Relaxed structures from a DFT study of these cases:
- a Ga dangling bond (backed by three N) with added F near the interface of SiO2 on the polar faces of GaN
- a Ga dangling bond (backed by three N) near the interface of SiO2 on the polar faces of GaN

They can include metastable forms and reference structures, such as a clean host or a free molecule. Learned potentials proposed many of the starting structures, and made any amorphous part.

A periodic cell (FGa79H6N75O73Si33, charge +4, net moment 1 μB), relaxed in r2SCAN:
267
Lattice="11.4786 0 0 -0.4415 11.4701 0 0.483 -0.349 25.1699" pbc="T T T"
N 2.333 8.86 0.417
N 8.492 7.187 0.477
N 4.593 11.131 0.568
N 9.397 4.188 0.696
N 6.258 4.925 0.719
N 3.234 5.752 0.697
N 0.141 6.49 0.694
N 5.431 8.039 0.656
N 1.901 0.48 0.821
N 1.017 3.482 0.827
N 10.755 9.559 0.796
N 7.795 10.303 0.826
N 10.32 1.186 0.885
N 7.186 1.956 0.943
N 4.1 2.75 0.946
Ga 6.811 0.078 1.181
Ga 8.031 5.437 1.23
Ga 1.897 7.083 1.224
Ga 10.279 7.738 1.214
Ga 4.094 9.371 1.182
Ga 3.725 0.906 1.295
Ga 11.14 4.757 1.324
Ga 4.999 6.243 1.335
Ga 7.234 8.51 1.279
Ga 1.067 10.102 1.275
Ga 9.001 2.439 1.38
Ga 2.756 4.029 1.412
Ga 0.572 1.718 1.456
Ga 5.848 3.252 1.47
Ga 9.509 10.877 1.454
N 8.078 5.465 3.244
N 1.92 7.072 3.231
N 10.286 7.775 3.23
N 7.243 8.41 3.243
N 4.128 9.386 3.223
N 6.634 11.272 3.167
N 3.624 0.96 3.301
N 11.169 4.745 3.302
N 4.969 6.333 3.294
N 1.079 10.086 3.259
N 0.557 1.707 3.396
N 8.967 2.458 3.393
N 5.796 3.357 3.417
N 2.755 4.016 3.362
N 9.537 10.821 3.389
Ga 1.869 0.408 3.929
Ga 7.186 2.239 3.867
Ga 9.424 4.272 3.934
Ga 6.306 5.13 3.95
Ga 3.22 5.803 3.929
Ga 0.156 6.536 3.875
Ga 8.57 7.198 3.919
Ga 5.44 8.104 3.899
Ga 2.377 8.821 3.91
Ga 10.835 9.518 3.924
Ga 7.876 10.072 3.937
Ga 10.289 1.152 3.992
Ga 4.053 2.724 3.975
Ga 0.998 3.49 3.971
Ga 4.319 11.125 4.049
N 6.542 0.531 4.207
N 1.881 0.398 5.902
N 4.079 2.704 5.945
N 0.989 3.467 5.921
N 9.399 4.277 5.904
N 6.314 5.07 5.918
N 3.237 5.776 5.901
N 0.146 6.534 5.873
N 8.54 7.249 5.896
N 5.44 8.084 5.889
N 2.34 8.816 5.894
N 10.775 9.557 5.891
N 7.718 10.226 5.874
N 10.277 1.157 5.952
F 7.231 2.262 6.037
N 4.406 11.05 5.994
Ga 6.71 -0.081 6.316
Ga 2.72 4.018 6.547
Ga 11.183 4.773 6.531
Ga 1.905 7.044 6.508
Ga 10.292 7.799 6.527
Ga 9.446 10.803 6.544
Ga 3.605 0.92 6.594
Ga 0.611 1.677 6.564
Ga 9.189 2.549 6.612
Ga 5.671 3.456 6.646
Ga 8.073 5.519 6.61
Ga 4.978 6.335 6.564
Ga 7.219 8.492 6.571
Ga 4.079 9.267 6.595
Ga 1.026 10.093 6.561
N 6.784 0.168 8.334
N 3.632 0.929 8.527
N 0.611 1.685 8.526
N 8.94 2.471 8.47
N 5.837 3.262 8.52
N 2.715 4.02 8.497
N 11.147 4.728 8.488
N 5.003 6.284 8.542
N 1.936 7.062 8.472
N 10.273 7.808 8.493
N 7.21 8.559 8.529
N 9.452 10.82 8.485
N 8.039 5.514 8.574
N 4.147 9.322 8.558
N 1.02 10.117 8.554
Ga 10.287 1.167 9.035
Ga 0.144 6.531 8.994
Ga 7.165 1.939 9.073
Ga 4.035 2.739 9.089
Ga 3.242 5.764 9.142
Ga 2.354 8.852 9.1
Ga 7.674 10.366 9.11
Ga 4.578 11.163 9.054
Ga 0.974 3.468 9.208
Ga 9.382 4.245 9.166
Ga 8.527 7.297 9.206
Ga 5.479 8.041 9.209
Ga 10.752 9.551 9.209
Ga 1.905 0.413 9.251
Ga 6.28 5.017 9.284
N 10.245 1.2 10.9
N 0.215 6.541 10.9
N 7.128 1.966 11.03
N 3.988 2.791 10.96
N 4.561 11.191 11.039
N 9.367 4.223 11.095
N 3.242 5.774 11.128
N 2.401 8.862 11.095
N 7.741 10.385 11.066
N 0.907 3.444 11.241
N 8.525 7.273 11.174
N 5.497 8.07 11.22
N 1.939 0.419 11.324
N 6.208 4.986 11.306
N 10.793 9.496 11.257
Ga 1.935 7.065 11.383
Ga 4.186 9.399 11.471
Ga 6.816 0.175 11.693
Ga 3.775 1.062 11.728
Ga 8.919 2.421 11.662
Ga 5.732 3.124 11.73
Ga 11.108 4.84 11.667
Ga 10.332 7.624 11.725
Ga 9.528 10.922 11.674
Ga 0.428 1.579 11.755
Ga 2.718 3.986 11.827
Ga 8.029 5.469 11.799
Ga 7.293 8.638 11.861
Ga 1.072 10.065 11.927
Ga 4.925 6.332 11.979
O 10.686 6.081 13.101
O 10.967 0.335 13.188
O 4.914 2.013 13.179
H 2.795 3.988 13.346
O 8.885 1.942 13.406
O 6.148 11.157 13.389
O 8.22 5.321 13.575
O 1.477 9.521 13.629
O 7.464 8.873 13.655
O 4.527 6.728 13.765
Si 9.792 0.909 14.251
Si 9.635 5.581 14.282
Si 7.078 10.279 14.377
O 8.477 11.084 14.696
Si 4.971 2.357 14.799
O 6.028 3.608 14.885
O 10.187 4.225 14.936
O 3.622 10.383 14.918
Si 2.258 9.55 15.007
Si 3.889 6.555 15.217
O 3.499 2.783 15.319
O 2.838 5.336 15.311
O 9.64 6.807 15.329
O 2.707 7.873 15.386
O 10.526 1.652 15.473
O 5.431 1.081 15.653
O 0.979 3.399 15.701
O 6.121 10.139 15.69
Si 10.874 3.165 15.951
Si 2.492 3.869 15.968
O 7.364 5.797 16.035
Si 4.766 10.976 15.968
H 2.114 7.616 16.117
Si 6.777 4.267 16.186
O 1.413 9.841 16.305
Si 8.508 6.906 16.476
O 4.767 6.728 16.563
O 7.898 3.239 16.703
O 8.143 8.473 16.69
O 10.402 9.894 16.821
O 5.609 4.394 17.308
O 10.335 3.334 17.477
O 2.658 4.029 17.533
Si 8.946 9.638 17.505
Si 0.37 9.69 17.538
O 4.2 10.779 17.46
O 7.99 10.925 17.685
Si 5.269 5.865 17.911
O 9.11 6.426 17.893
Si 8.808 3.156 18.063
O 0.575 8.194 18.172
O 0.749 10.849 18.596
O 6.594 6.385 18.705
O 8.576 1.768 18.828
Si 2.704 4.832 18.927
O 4.036 5.77 18.933
Si 4.808 -0.15 18.998
Si 7.936 0.295 19.001
O 9.407 9.233 19.013
O 6.342 0.327 19.126
O 8.328 4.313 19.099
O 1.427 5.819 19.07
Si 8.13 5.921 19.088
O 3.889 1.171 19.228
Si 0.976 7.315 19.506
O 2.793 3.655 20
O 3.957 10.08 19.977
Si 1.104 -0.127 20.152
O 2.261 8.031 20.169
Si 3.082 2.098 20.307
O 8.052 11.031 20.341
O 1.614 1.384 20.401
Si 9.378 10.114 20.389
O 8.589 6.585 20.473
O 11.211 7.176 20.549
O 10.605 11.147 20.595
Si 2.827 9.361 20.901
O 1.594 10.395 21.063
Si 9.772 7.361 21.265
O 9.435 8.931 21.473
O 4.005 2.21 21.63
O 5.399 0.074 22.28
O 3.251 8.916 22.415
Si 4.871 1.504 22.776
O 9.716 6.739 22.793
O 5.755 8.95 23.345
O 4.929 4.469 23.48
O 11.103 4.556 23.539
O 2.339 5.039 23.541
O 1.134 7.652 23.495
O 9.748 2.213 23.644
O 6.082 2.256 23.574
O 8.402 4.458 23.637
O 6.984 6.537 23.628
O 1.13 1.192 23.715
Si 2.313 8.698 23.736
Ga 5.604 10.682 23.697
O 4.29 6.917 23.782
O 8.323 8.593 23.803
O 9.929 10.635 23.78
O 7.788 -0.273 23.921
O 3.729 1.038 23.916
Ga 6.626 4.044 23.908
Ga 0.776 5.899 23.885
Si 8.556 7.001 23.895
O 1.68 10.201 23.858
Ga 10.863 0.88 24.048
Si 9.814 3.763 24.029
Si 5.757 7.557 24.042
Si 3.788 5.388 24.057
Si 2.335 0.287 24.219
Si 8.485 10.117 24.221
H 11.192 9.317 24.946
H 1.514 3.089 24.972
H 7.622 1.622 25.081
H 4.657 2.436 25.098

A periodic cell (FGa79H6N75O73Si33, charge +3, net moment 2 μB), relaxed in r2SCAN:
267
Lattice="11.4786 0 0 -0.4415 11.4701 0 0.483 -0.349 25.1699" pbc="T T T"
N 2.254 8.844 0.414
N 4.441 11.061 0.401
N 8.438 7.196 0.517
N 5.399 8.036 0.633
N 9.375 4.199 0.708
N 3.207 5.746 0.707
N 0.091 6.495 0.678
Ga 6.684 0.129 0.77
N 1.845 0.467 0.812
N 0.999 3.48 0.832
N 6.23 4.897 0.754
N 10.678 9.565 0.808
N 7.73 10.346 0.828
N 10.302 1.18 0.884
N 7.194 1.979 0.874
N 4.092 2.719 0.951
Ga 4.024 9.329 1.149
Ga 1.848 7.063 1.226
Ga 10.232 7.736 1.232
Ga 3.673 0.873 1.251
Ga 11.124 4.762 1.329
Ga 8 5.439 1.258
Ga 4.977 6.231 1.34
Ga 7.181 8.558 1.297
Ga 0.999 10.096 1.282
Ga 9.002 2.444 1.39
Ga 2.749 4.009 1.413
Ga 0.55 1.716 1.464
Ga 5.843 3.209 1.499
Ga 9.44 10.893 1.477
N 6.246 -0.002 2.844
N 1.878 7.028 3.227
N 10.243 7.78 3.241
N 4.028 9.255 3.18
N 3.591 0.914 3.284
N 11.174 4.75 3.301
N 8.051 5.499 3.265
N 4.977 6.284 3.298
N 7.186 8.554 3.28
N 1.027 10.07 3.26
N 0.568 1.703 3.398
N 9.048 2.512 3.389
N 2.773 3.983 3.358
N 9.492 10.845 3.413
N 5.852 3.215 3.458
N 7.177 0.286 3.663
Ga 1.847 0.385 3.949
Ga 7.311 2.171 3.894
Ga 3.207 5.779 3.936
Ga 0.12 6.535 3.897
Ga 8.51 7.256 3.935
Ga 5.402 8.069 3.918
Ga 2.299 8.771 3.915
Ga 10.788 9.52 3.948
Ga 4.241 10.991 3.938
Ga 10.317 1.17 4.019
Ga 4.048 2.668 3.986
Ga 1.003 3.49 3.982
Ga 9.431 4.32 3.952
Ga 6.298 5.058 3.97
Ga 7.842 10.18 4.058
N 1.901 0.376 5.911
N 4.068 2.687 5.942
N 0.987 3.462 5.921
N 9.379 4.268 5.909
N 6.307 5.029 5.924
N 3.23 5.766 5.891
N 0.13 6.535 5.874
N 8.514 7.265 5.904
N 5.431 8.071 5.895
N 2.343 8.829 5.882
N 10.757 9.557 5.906
N 4.534 11.092 5.867
N 10.295 1.151 5.968
F 7.212 1.987 5.954
N 7.686 10.281 5.976
Ga 1.904 7.042 6.524
Ga 3.639 0.894 6.588
Ga 0.636 1.671 6.594
Ga 9.208 2.539 6.639
Ga 2.713 4.016 6.575
Ga 11.182 4.77 6.555
Ga 8.061 5.518 6.632
Ga 4.961 6.317 6.597
Ga 10.279 7.794 6.564
Ga 7.2 8.485 6.624
Ga 4.081 9.281 6.594
Ga 1.019 10.077 6.605
Ga 9.461 10.809 6.614
Ga 6.257 11.329 6.629
Ga 5.653 3.425 6.663
N 1.933 7.046 8.443
N 6.76 0.133 8.502
N 3.645 0.897 8.517
N 0.612 1.667 8.535
N 8.924 2.449 8.479
N 5.838 3.23 8.518
N 2.717 4.007 8.505
N 11.142 4.711 8.486
N 4.991 6.274 8.548
N 10.265 7.797 8.507
N 4.131 9.32 8.545
N 9.449 10.806 8.533
N 8.033 5.506 8.575
N 7.197 8.55 8.564
N 1.022 10.091 8.572
Ga 0.164 6.523 9.037
Ga 10.29 1.157 9.076
Ga 7.162 1.943 9.148
Ga 4.025 2.717 9.117
Ga 0.974 3.458 9.236
Ga 9.38 4.239 9.185
Ga 3.212 5.773 9.212
Ga 8.524 7.283 9.248
Ga 2.339 8.792 9.183
Ga 7.695 10.325 9.217
Ga 4.527 11.125 9.181
Ga 1.908 0.391 9.282
Ga 6.269 5.004 9.299
Ga 5.456 8.03 9.256
Ga 10.763 9.528 9.266
N 10.237 1.186 10.928
N 0.23 6.521 10.89
N 3.99 2.758 10.978
N 7.127 1.952 11.076
N 9.36 4.206 11.098
N 3.229 5.764 11.122
N 2.384 8.8 11.117
N 7.746 10.367 11.14
N 4.541 11.152 11.134
N 0.901 3.427 11.239
N 8.514 7.271 11.201
N 1.937 0.411 11.312
N 6.221 4.953 11.275
N 5.486 8.055 11.251
N 10.795 9.484 11.284
Ga 4.131 9.342 11.557
Ga 6.809 0.161 11.743
Ga 8.923 2.417 11.703
Ga 11.113 4.847 11.654
Ga 10.357 7.585 11.733
Ga 9.544 10.908 11.734
Ga 3.76 1.054 11.809
Ga 0.434 1.567 11.778
Ga 5.724 3.117 11.772
Ga 2.72 4.003 11.833
Ga 8.021 5.455 11.814
Ga 1.898 7 11.824
Ga 7.274 8.614 11.931
Ga 4.914 6.266 11.999
Ga 1.103 10.035 11.961
O 10.622 6.062 13.074
O 10.982 0.354 13.208
O 4.903 2.04 13.224
H 1.672 6.933 13.327
O 8.918 1.969 13.448
H 2.745 3.931 13.351
O 6.203 11.278 13.466
O 8.186 5.312 13.589
O 7.421 8.926 13.711
O 1.494 9.791 13.691
O 4.831 6.374 13.804
Si 9.829 0.936 14.291
Si 9.608 5.586 14.283
Si 7.087 10.345 14.443
O 8.523 11.106 14.745
Si 4.981 2.437 14.844
O 6.083 3.646 14.874
O 10.158 4.238 14.947
O 3.194 8.09 14.882
Si 2.418 9.508 14.974
O 3.577 10.657 14.974
Si 3.954 6.682 15.137
O 3.525 2.925 15.336
O 2.837 5.496 15.314
O 9.651 6.834 15.303
O 10.59 1.69 15.489
O 0.997 3.512 15.676
O 6.122 10.246 15.748
O 5.464 1.209 15.758
Si 2.506 4.037 15.94
Si 10.912 3.218 15.953
O 7.404 5.845 16.048
Si 4.758 11.093 16.01
Si 6.798 4.321 16.179
O 1.572 9.568 16.332
O 4.809 6.805 16.541
Si 8.543 6.956 16.469
O 7.917 3.292 16.717
O 8.214 8.536 16.668
O 10.531 9.88 16.875
O 5.63 4.456 17.299
O 10.365 3.376 17.482
O 2.632 4.134 17.521
Si 0.523 9.614 17.535
Si 9.051 9.656 17.51
O 4.236 10.832 17.514
O 8.141 10.981 17.701
Si 5.289 5.95 17.861
O 9.141 6.486 17.896
Si 8.836 3.209 18.063
O 0.565 8.204 18.35
O 0.933 10.828 18.55
O 6.62 6.441 18.693
O 8.605 1.825 18.848
Si 2.764 4.892 18.922
O 4.077 5.847 18.918
Si 4.9 -0.161 19.046
Si 8.036 0.324 19.01
O 9.403 9.195 19.032
O 8.365 4.368 19.105
Si 8.148 5.975 19.077
O 6.445 0.281 19.162
O 1.478 5.825 19.221
O 4.012 1.167 19.339
Si 1.014 7.316 19.627
O 2.922 3.686 19.963
O 4.054 10.045 20.018
Si 1.208 -0.107 20.075
O 1.643 1.437 20.304
Si 3.124 2.132 20.301
O 2.275 8.051 20.336
Si 9.453 10.104 20.378
O 8.169 11.082 20.364
O 8.601 6.617 20.486
O 10.72 11.097 20.523
O 11.248 7.134 20.673
Si 2.886 9.411 20.949
O 1.716 10.515 21.078
Si 9.783 7.365 21.297
O 9.485 8.947 21.503
O 3.928 2.264 21.707
O 5.377 0.12 22.199
O 3.276 9.043 22.523
Si 4.826 1.51 22.782
O 9.699 6.732 22.834
O 5.816 8.853 23.207
O 1.123 7.634 23.448
O 4.904 4.472 23.503
O 11.08 4.529 23.54
Ga 5.411 10.54 23.538
O 6.03 2.247 23.61
O 2.303 5.024 23.566
O 6.968 6.493 23.648
O 1.093 1.208 23.707
O 9.689 2.208 23.675
O 8.37 4.45 23.662
O 9.823 10.681 23.735
O 4.254 6.912 23.784
O 8.304 8.571 23.829
Si 2.247 8.715 23.755
O 3.695 0.965 23.908
Ga 6.594 4.038 23.932
Ga 0.734 5.896 23.861
Si 8.532 6.977 23.921
O 1.532 10.184 23.878
Ga 10.833 0.89 24.05
Si 9.785 3.762 24.045
Si 5.738 7.518 24.013
O 7.179 11.106 23.953
Si 3.752 5.383 24.067
Si 2.273 0.267 24.207
Si 8.425 10.1 24.206
H 7.697 1.788 25.026
H 1.495 3.09 24.976
H 11.121 9.324 24.958
H 4.69 2.421 25.105

A periodic cell (FGa79H6N75O73Si33, charge +4, net moment 1 μB), relaxed in r2SCAN:
267
Lattice="11.4786 0 0 -0.4415 11.4701 0 0.483 -0.349 25.1699" pbc="T T T"
N 2.26 8.852 0.416
N 4.449 11.056 0.357
Ga 6.69 0.16 0.539
N 8.435 7.178 0.516
N 5.396 8.033 0.612
N 9.374 4.19 0.712
N 3.205 5.745 0.7
N 0.091 6.496 0.665
N 1.851 0.465 0.805
N 7.19 1.981 0.84
N 0.998 3.478 0.823
N 6.228 4.893 0.752
N 10.669 9.559 0.8
N 7.708 10.358 0.776
N 10.302 1.173 0.866
N 4.086 2.715 0.943
Ga 4.036 9.336 1.127
Ga 3.682 0.865 1.217
Ga 1.847 7.063 1.214
Ga 10.227 7.728 1.223
Ga 11.126 4.762 1.317
Ga 7.998 5.429 1.263
Ga 4.973 6.229 1.332
Ga 7.178 8.559 1.262
Ga 0.992 10.097 1.271
Ga 0.55 1.713 1.447
Ga 9.004 2.432 1.373
Ga 2.744 4.008 1.407
Ga 9.423 10.889 1.444
Ga 5.835 3.206 1.487
N 6.28 0 2.793
N 1.878 7.027 3.219
N 10.238 7.777 3.234
N 4.046 9.277 3.178
N 3.618 0.904 3.276
N 11.168 4.745 3.293
N 8.045 5.483 3.266
N 4.968 6.287 3.291
N 7.181 8.539 3.257
N 1.021 10.072 3.254
N 0.564 1.7 3.385
N 9.032 2.483 3.378
N 5.837 3.216 3.448
N 2.768 3.979 3.353
N 9.461 10.845 3.391
N 7.12 0.261 3.593
Ga 1.837 0.387 3.945
Ga 7.304 2.226 3.925
Ga 9.43 4.31 3.949
Ga 3.201 5.775 3.937
Ga 0.115 6.532 3.895
Ga 8.51 7.238 3.93
Ga 5.404 8.063 3.923
Ga 2.285 8.763 3.912
Ga 10.779 9.518 3.94
Ga 10.318 1.16 4.02
Ga 4.038 2.672 3.993
Ga 0.998 3.488 3.981
Ga 6.287 5.066 3.971
Ga 4.137 10.958 4.023
Ga 7.863 10.117 4.071
N 1.901 0.376 5.904
F 7.201 1.934 5.913
N 4.059 2.687 5.943
N 0.98 3.46 5.916
N 9.37 4.26 5.901
N 6.299 5.024 5.921
N 3.223 5.766 5.889
N 0.123 6.535 5.868
N 8.505 7.266 5.897
N 5.425 8.071 5.894
N 2.339 8.832 5.876
N 10.745 9.561 5.896
N 4.527 11.093 5.894
N 10.294 1.148 5.962
N 7.665 10.292 5.963
Ga 1.896 7.041 6.528
Ga 3.625 0.905 6.615
Ga 0.634 1.67 6.6
Ga 9.216 2.537 6.65
Ga 2.701 4.019 6.583
Ga 11.176 4.769 6.557
Ga 8.054 5.515 6.635
Ga 4.952 6.315 6.606
Ga 10.272 7.795 6.566
Ga 7.191 8.479 6.634
Ga 4.072 9.266 6.619
Ga 1.01 10.078 6.61
Ga 9.455 10.811 6.621
Ga 5.631 3.435 6.681
Ga 6.247 11.32 6.672
N 1.927 7.047 8.442
N 6.752 0.13 8.525
N 3.637 0.898 8.531
N 0.606 1.665 8.535
N 8.916 2.446 8.48
N 5.831 3.229 8.526
N 2.71 4.006 8.508
N 11.134 4.709 8.482
N 10.258 7.798 8.503
N 9.439 10.805 8.532
N 8.027 5.505 8.573
N 4.986 6.275 8.551
N 7.19 8.552 8.565
N 4.124 9.319 8.555
N 1.015 10.091 8.572
Ga 0.157 6.523 9.04
Ga 10.284 1.155 9.086
Ga 4.016 2.72 9.135
Ga 7.156 1.945 9.165
Ga 0.965 3.457 9.245
Ga 9.374 4.24 9.192
Ga 3.204 5.774 9.222
Ga 2.33 8.791 9.196
Ga 7.693 10.322 9.238
Ga 4.514 11.123 9.207
Ga 1.898 0.39 9.299
Ga 6.265 5.006 9.311
Ga 8.519 7.282 9.255
Ga 5.45 8.029 9.273
Ga 10.757 9.527 9.276
N 10.231 1.185 10.934
N 0.224 6.521 10.89
N 3.985 2.76 10.992
N 7.121 1.953 11.086
N 9.354 4.206 11.1
N 3.223 5.765 11.129
N 2.377 8.801 11.124
N 0.894 3.427 11.242
N 8.509 7.271 11.204
N 7.742 10.367 11.152
N 4.534 11.151 11.152
N 1.932 0.413 11.318
N 6.218 4.953 11.28
N 5.48 8.057 11.259
N 10.791 9.484 11.289
Ga 4.124 9.341 11.581
Ga 8.919 2.418 11.713
Ga 11.108 4.848 11.661
Ga 10.352 7.583 11.742
Ga 9.541 10.909 11.749
Ga 6.806 0.162 11.761
Ga 3.756 1.057 11.831
Ga 0.427 1.566 11.792
Ga 5.719 3.119 11.789
Ga 2.712 4.004 11.845
Ga 8.017 5.456 11.823
Ga 1.891 7 11.832
Ga 7.27 8.612 11.947
Ga 4.909 6.266 12.008
Ga 1.098 10.038 11.973
O 10.617 6.066 13.073
O 10.985 0.36 13.212
O 4.902 2.042 13.234
H 1.662 6.937 13.335
H 2.732 3.931 13.363
O 8.917 1.966 13.455
O 6.203 11.272 13.48
O 8.187 5.312 13.595
O 7.422 8.923 13.724
O 1.506 9.805 13.697
O 4.836 6.375 13.808
Si 9.831 0.939 14.302
Si 9.609 5.587 14.29
Si 7.091 10.342 14.458
O 8.531 11.103 14.747
Si 4.986 2.444 14.857
O 6.089 3.652 14.877
O 10.167 4.237 14.941
O 3.201 8.097 14.875
Si 2.43 9.516 14.982
O 3.591 10.663 14.981
Si 3.958 6.688 15.142
O 3.53 2.933 15.345
O 2.84 5.503 15.316
O 9.66 6.835 15.307
O 10.595 1.694 15.494
O 1.004 3.516 15.683
O 5.474 1.217 15.767
O 6.131 10.252 15.766
Si 2.511 4.046 15.948
Si 10.919 3.223 15.958
Si 4.766 11.102 16.02
O 7.414 5.849 16.054
Si 6.805 4.326 16.183
O 1.59 9.577 16.342
O 4.815 6.814 16.543
Si 8.554 6.96 16.475
O 7.922 3.295 16.722
O 8.23 8.542 16.674
O 10.549 9.883 16.887
O 5.636 4.465 17.302
O 10.37 3.386 17.484
O 2.638 4.149 17.529
Si 0.543 9.628 17.546
Si 9.069 9.658 17.517
O 4.239 10.849 17.524
O 8.161 10.984 17.71
Si 5.298 5.96 17.863
O 9.153 6.492 17.903
Si 8.843 3.215 18.067
O 0.598 8.226 18.375
O 0.946 10.846 18.56
O 6.631 6.451 18.695
O 8.619 1.831 18.855
Si 2.777 4.907 18.929
O 4.09 5.861 18.925
Si 8.052 0.33 19.015
O 9.421 9.195 19.042
Si 4.914 -0.147 19.054
O 8.37 4.372 19.11
Si 8.155 5.979 19.077
O 6.46 0.286 19.168
O 1.497 5.841 19.241
O 4.027 1.177 19.369
Si 1.034 7.329 19.646
O 2.934 3.701 19.971
O 4.073 10.052 20.027
Si 1.217 -0.092 20.083
O 1.647 1.453 20.316
Si 3.127 2.148 20.311
O 2.286 8.059 20.388
Si 9.465 10.106 20.384
O 8.183 11.087 20.373
O 8.608 6.618 20.491
O 10.735 11.094 20.545
O 11.261 7.146 20.685
Si 2.9 9.434 20.955
O 1.735 10.539 21.091
Si 9.792 7.367 21.293
O 9.483 8.948 21.515
O 3.916 2.289 21.732
O 5.393 0.157 22.148
O 3.314 9.107 22.552
Si 4.832 1.524 22.779
O 9.722 6.713 22.83
O 5.856 8.8 23.145
O 1.159 7.627 23.432
Ga 5.371 10.469 23.398
O 4.903 4.471 23.502
O 6.037 2.251 23.62
O 11.097 4.507 23.55
O 2.299 5.008 23.564
O 6.963 6.455 23.645
O 1.098 1.211 23.704
O 9.672 2.202 23.684
O 8.387 4.475 23.676
O 9.834 10.67 23.712
Ga 0.736 5.896 23.84
O 4.243 6.91 23.773
O 8.315 8.519 23.828
Si 2.259 8.723 23.756
O 7.178 11.047 23.837
O 3.711 0.932 23.898
Ga 6.598 4.056 23.922
Si 8.54 6.916 23.91
O 1.51 10.176 23.886
Ga 10.835 0.885 24.023
Si 9.793 3.757 24.048
Si 5.739 7.491 23.991
Si 3.746 5.377 24.058
Si 8.44 10.057 24.141
Si 2.274 0.261 24.195
H 11.122 9.314 24.95
H 7.708 1.862 25.004
H 1.495 3.094 24.967
H 4.688 2.428 25.097
